Relaxed surfaces of Pr6IrO12 (R-3)

Miller indices refer to the conventional cell with roughly a = 10.2 Å, c = 9.8 Å. A slab's termination, or an adsorbate's site, needn't be the most stable one. Unless it was free, the lattice is the bulk crystal's, which may come from another functional.

A (0001) slab (4 Ir, 48 O and 24 Pr atoms, net moment 12 μB), relaxed in r2SCAN:
76
Lattice="10.2355 0 0 5.1177 8.8642 0 0 0 27.4732" pbc="T T F"
O 8.602 0.385 7.961
O 1.151 1.222 7.961
O 5.601 7.257 7.961
O 8.923 4.308 8.15
O 12.279 5.574 8.15
O 9.505 7.847 8.15
Pr 11.067 3.667 8.655
Pr 7.878 6.311 8.655
Pr 11.762 7.75 8.655
Ir 0 0 8.873
Pr 3.485 0.974 9.086
Pr 7.65 2.531 9.086
Pr 4.219 5.36 9.086
O 5.899 1.012 9.457
O 3.045 3.25 9.457
O 6.41 4.603 9.457
O 9.766 1.645 9.97
O 14.164 7.635 9.97
O 6.777 8.449 9.97
O 10.763 4.328 11.03
O 8.603 6.243 11.03
O 11.341 7.157 11.03
O 3.769 1.247 11.391
O 7.271 2.641 11.391
O 4.313 4.976 11.391
Pr 5.971 0.7 11.859
Pr 2.739 3.343 11.859
Pr 6.644 4.821 11.859
Ir 10.235 5.909 12.1
Pr 9.432 2.284 12.305
Pr 13.777 7.026 12.305
Pr 7.498 8.418 12.305
O 8.101 0.36 12.793
O 1.379 1.668 12.793
O 5.873 6.835 12.793
O 9.121 4.706 13.145
O 11.834 5.546 13.145
O 9.751 7.476 13.145
O 5.602 1.388 14.328
O 3.519 3.318 14.328
O 6.232 4.158 14.328
O 9.48 2.029 14.681
O 13.974 7.196 14.681
O 7.252 8.504 14.681
Pr 7.855 0.446 15.168
Pr 1.576 1.838 15.168
Pr 5.922 6.58 15.168
Ir 5.118 2.955 15.373
Pr 8.709 4.043 15.615
Pr 12.615 5.521 15.615
Pr 9.382 8.164 15.615
O 11.04 3.888 16.082
O 8.082 6.223 16.082
O 11.584 7.617 16.082
O 4.012 1.707 16.444
O 6.751 2.621 16.444
O 4.59 4.536 16.444
O 8.576 0.416 17.504
O 1.19 1.229 17.504
O 5.588 7.219 17.504
O 8.943 4.262 18.016
O 12.309 5.614 18.016
O 9.455 7.853 18.016
Pr 11.135 3.505 18.387
Pr 7.703 6.333 18.387
Pr 11.869 7.891 18.387
Ir 0 0 18.6
Pr 3.592 1.114 18.818
Pr 7.475 2.554 18.818
Pr 4.287 5.197 18.818
O 5.849 1.017 19.323
O 3.074 3.29 19.323
O 6.43 4.556 19.323
O 9.752 1.607 19.512
O 14.203 7.642 19.512
O 6.751 8.479 19.512

A (21-31) slab (4 Ir, 48 O and 24 Pr atoms, net moment 12 μB), relaxed in r2SCAN:
76
Lattice="6.7553 0 0 -2.9973 13.8631 0 0 0 27.6028" pbc="T T F"
O 3.784 2.052 7.968
O 0.255 0.222 8.082
O 0.474 11.825 8.122
O 0.199 3.962 8.288
Pr 1.61 2.065 8.688
O 4.328 9.712 8.669
Pr 1.697 13.836 8.674
O -0.111 8.286 8.793
Pr 1.751 10.128 8.916
Pr -1.685 12.279 9.038
Pr 1.147 5.849 9.106
Pr 4.901 3.609 9.254
Ir 4.867 8.045 9.342
O 2.948 7.629 9.441
O 2.666 4.142 9.72
O 5.365 6.187 9.656
O 2.752 12.01 9.787
O 2.567 0.242 9.932
O 5.531 1.6 10.471
O 1.367 9.953 11.14
O 4.882 8.37 11.174
O 1.192 5.928 11.358
O -1.752 11.897 11.398
O 5.188 3.897 11.789
O 0.863 2.442 11.997
Pr 2.398 7.966 11.967
Pr 2.666 4.135 12.105
Pr 2.733 11.757 12.133
Pr 2.106 0.07 12.229
Ir 5.769 2.061 12.309
Pr -0.925 6.267 12.297
Pr -0.648 10.185 12.498
O 3.836 1.801 12.691
O 6.305 0.266 12.781
O 3.568 6.223 12.977
O 0.599 12.124 12.98
O 0.384 8.104 13.147
O 3.598 9.706 13.357
O 5.916 2.481 14.246
O 2.375 4.083 14.456
O 2.16 0.063 14.623
O -0.809 5.963 14.625
O 3.21 11.921 14.821
O -1.077 10.386 14.912
Pr 3.407 2.001 15.105
Pr 3.683 5.919 15.305
Ir 3.745 10.126 15.294
Pr 0.653 12.117 15.374
Pr 0.026 0.43 15.469
Pr 0.092 8.051 15.498
Pr 0.361 4.22 15.636
O 1.896 9.744 15.606
O 4.327 8.29 15.814
O 4.511 0.29 16.205
O 1.567 6.258 16.245
O 4.632 3.817 16.429
O 1.392 2.233 16.462
O 3.983 10.587 17.132
O 0.192 11.944 17.67
O 0.006 0.176 17.816
O 4.15 6 17.947
O 0.093 8.045 17.883
O -0.19 4.557 18.162
Ir 4.647 4.141 18.261
Pr 4.614 8.578 18.349
Pr 1.611 6.338 18.497
Pr 1.446 13.771 18.565
Pr 1.007 2.058 18.687
O 2.87 3.9 18.809
O 5.186 2.474 18.934
Pr 1.149 10.121 18.915
Pr -1.936 12.214 18.929
O 2.56 8.225 19.315
O 2.285 0.361 19.481
O 2.504 11.965 19.521
O -1.025 10.134 19.635
